Relaxed structures: P212121 BaSiO3(001) on R-3c PrAlO3(10-11)

2 cells of BaSiO3(001) on 2 of PrAlO3(10-11), with [010] along [1-210]; the film is strained by +0.3% and −4.3% in the plane and +2.1% along its normal. The learned potential PET-MAD placed the film on the substrate, for up to three pairs of terminations. DFT then relaxed up to 6 Å on each side of the interface, with the rest of the substrate held and the rest of the film rigid, and the same atoms of each slab alone.

The interface (18 Al, 12 Ba, 90 O, 18 Pr and 12 Si atoms), relaxed in r2SCAN+rVV10:
150
Lattice="-2.6835 4.6106 0 -7.9214 -4.6106 0 0 0 51.84" pbc="T T F"
O -4.783 -2.644 6.513
Pr -2.867 -1.503 6.76
O -4.056 0.638 6.967
O -3.17 3.233 7.106
Al -2.916 1.643 7.978
Al -7.978 1.491 8.059
O -2.565 -0.159 8.828
O -7.955 -0.091 8.792
O -1.399 2.115 8.925
Pr -2.78 4.546 8.942
O -6.604 -2.405 9.002
Pr -5.34 -0.033 8.998
O -6.609 2.212 8.977
O -4.039 2.082 9.31
Al -8.025 -1.582 9.928
Al -2.695 -1.563 10.119
O -9.401 -0.76 10.992
O -4.114 -0.698 11
O -6.759 -0.699 11.127
O -1.463 -0.683 11.209
Pr -8.056 1.472 11.191
Pr -2.675 1.491 11.185
O -7.989 -3.031 11.268
O -5.482 1.601 11.352
Al -5.369 -0.04 12.249
Al -2.733 4.557 12.241
O -5.351 -1.699 13.172
O -2.732 2.912 13.172
Pr -8.002 -1.571 13.352
Pr -2.7 -1.571 13.352
O -9.233 0.544 13.352
O -3.931 0.544 13.352
O -6.582 0.671 13.531
O -1.279 0.671 13.531
Al -5.335 -3.105 14.439
Al -2.716 1.506 14.439
O -6.771 -2.271 15.348
O -4.152 2.34 15.348
O -4.12 -2.143 15.527
Pr -5.351 -0.028 15.527
Pr -0.048 -0.028 15.527
O -1.501 2.467 15.527
O -8.002 0.099 15.707
O -2.7 0.099 15.707
Al -7.986 -1.562 16.615
Al -2.683 -1.562 16.615
O -7.97 -3.223 17.523
O -5.351 1.387 17.523
Pr -5.319 -3.096 17.703
O -6.549 -0.981 17.703
Pr -2.7 1.515 17.703
O -3.931 3.63 17.703
O -9.201 -0.853 17.883
O -3.898 -0.853 17.883
Al -5.335 -0.019 18.791
Al -0.032 -0.019 18.791
O -6.771 0.816 19.699
O -1.469 0.816 19.699
O -6.739 -3.667 19.878
Pr -7.97 -1.552 19.878
Pr -2.667 -1.553 19.878
O -4.12 0.943 19.878
O -5.319 -1.425 20.058
O -2.7 3.185 20.058
Al -7.975 1.518 20.969
Al -2.689 1.528 20.985
O -7.855 -0.146 21.85
O -2.685 -0.125 21.915
Pr -5.286 0.019 22.044
Pr -0.072 -0.008 22.012
O -1.253 2.118 22.04
O -6.55 2.166 22.075
O -6.547 -2.462 22.244
O -3.909 2.232 22.268
Al -7.949 -1.565 23.127
Al -2.624 -1.511 23.288
O -9.339 -0.627 23.861
O -6.697 -0.686 24.196
O -4.062 -0.681 24.224
O -1.345 -0.528 24.222
Pr -7.953 1.523 24.169
Pr -2.639 1.604 24.276
O -8.095 -2.924 24.517
O -5.367 1.63 24.454
Al -10.382 -0.043 25.186
Al -5.385 0.037 25.179
O -8.963 0.784 26.107
O -2.421 3.037 26.167
Pr -7.895 -1.522 26.595
O -5.966 -0.243 26.758
O -7.604 -3.03 28.431
O -3.369 -0.481 28.433
Ba -7.289 1.608 28.481
Ba -3.489 3.667 28.63
O -8.594 -0.716 28.958
O -4.83 1.655 29.465
Si -8.277 -2.153 29.587
Si -4.247 0.172 29.576
O -5.581 -0.781 29.916
O -1.787 1.781 30.057
O -7.459 -2.122 31.015
O -3.468 0.095 31.075
Si -5.944 -1.495 31.367
Si -2.031 0.852 31.425
O -0.927 -0.298 31.515
O -4.971 -2.744 31.566
Ba -9.069 -0.251 32.332
Ba -5.129 2.071 32.26
O -6.145 -0.508 32.607
O -2.249 1.802 32.692
O -6.777 -3.904 34.716
O -2.816 -1.598 34.716
Ba -5.595 -1.326 35.054
Ba -1.635 0.979 35.054
O -8.221 -1.506 35.716
O -4.26 0.799 35.716
Si -8.726 -0.01 35.937
Si -4.765 2.295 35.937
O -7.371 0.882 36.331
O -3.411 3.188 36.331
O -9.555 0.082 37.382
O -5.594 2.387 37.382
Si -7.039 1.651 37.774
Si -3.079 3.956 37.774
O -5.388 -1.766 37.995
O -1.428 0.539 37.995
Ba -7.905 -1.888 38.653
Ba -3.945 0.417 38.653
O -6.8 0.649 38.993
O -2.84 2.954 38.993
O -7.486 -2.792 41.063
O -3.525 -0.486 41.063
Ba -7.406 1.478 41.426
Ba -3.445 3.784 41.426
O -8.752 -0.634 42.176
O -4.791 1.671 42.176
Si -8.23 -2.142 42.314
Si -4.27 0.164 42.314
O -5.621 -0.747 42.655
O -1.66 1.559 42.655
O -7.388 -2.261 43.747
O -3.427 0.044 43.747
Si -5.95 -1.476 44.139
Si -1.989 0.83 44.139
O -4.902 -2.664 44.33
O -0.942 -0.359 44.33
Ba -9.037 -0.285 44.969
Ba -5.077 2.02 44.969
O -6.224 -0.425 45.288
O -2.263 1.881 45.288

The strained slab of P212121 BaSiO3(001) alone (12 Ba, 36 O and 12 Si atoms), relaxed in r2SCAN+rVV10:
60
Lattice="-2.6835 4.6106 0 -7.9214 -4.6106 0 0 0 30.24" pbc="T T F"
O -7.465 -2.876 6.681
O -3.504 -0.571 6.682
Ba -7.439 1.51 7.025
Ba -3.478 3.816 7.025
O -8.756 -0.627 7.663
O -4.796 1.679 7.662
Si -8.238 -2.127 7.839
Si -4.277 0.179 7.84
O -5.668 -0.691 8.227
O -1.707 1.614 8.227
O -7.441 -2.207 9.32
O -3.481 0.099 9.321
Si -5.979 -1.483 9.66
Si -2.018 0.822 9.66
O -4.926 -2.683 9.792
O -0.966 -0.378 9.792
Ba -9.07 -0.253 10.553
Ba -5.11 2.052 10.553
O -6.18 -0.509 10.907
O -2.218 1.796 10.907
O -6.787 -3.906 12.982
O -2.827 -1.601 12.982
Ba -5.606 -1.329 13.319
Ba -1.645 0.977 13.319
O -8.231 -1.509 13.981
O -4.271 0.797 13.981
Si -8.736 -0.013 14.203
Si -4.776 2.292 14.203
O -7.382 0.88 14.596
O -3.421 3.185 14.596
O -9.566 0.079 15.648
O -5.605 2.385 15.648
Si -7.05 1.648 16.04
Si -3.089 3.953 16.04
O -5.399 -1.769 16.261
O -1.438 0.536 16.261
Ba -7.916 -1.89 16.918
Ba -3.955 0.415 16.918
O -6.811 0.646 17.258
O -2.85 2.952 17.258
O -7.497 -2.794 19.329
O -3.536 -0.489 19.329
Ba -7.417 1.476 19.692
Ba -3.456 3.781 19.692
O -8.762 -0.637 20.441
O -4.802 1.669 20.441
Si -8.241 -2.144 20.579
Si -4.28 0.161 20.579
O -5.632 -0.749 20.92
O -1.671 1.556 20.92
O -7.399 -2.264 22.012
O -3.438 0.041 22.012
Si -5.961 -1.478 22.405
Si -2 0.827 22.405
O -4.913 -2.667 22.595
O -0.952 -0.362 22.595
Ba -9.048 -0.288 23.234
Ba -5.087 2.018 23.234
O -6.234 -0.427 23.553
O -2.274 1.878 23.553
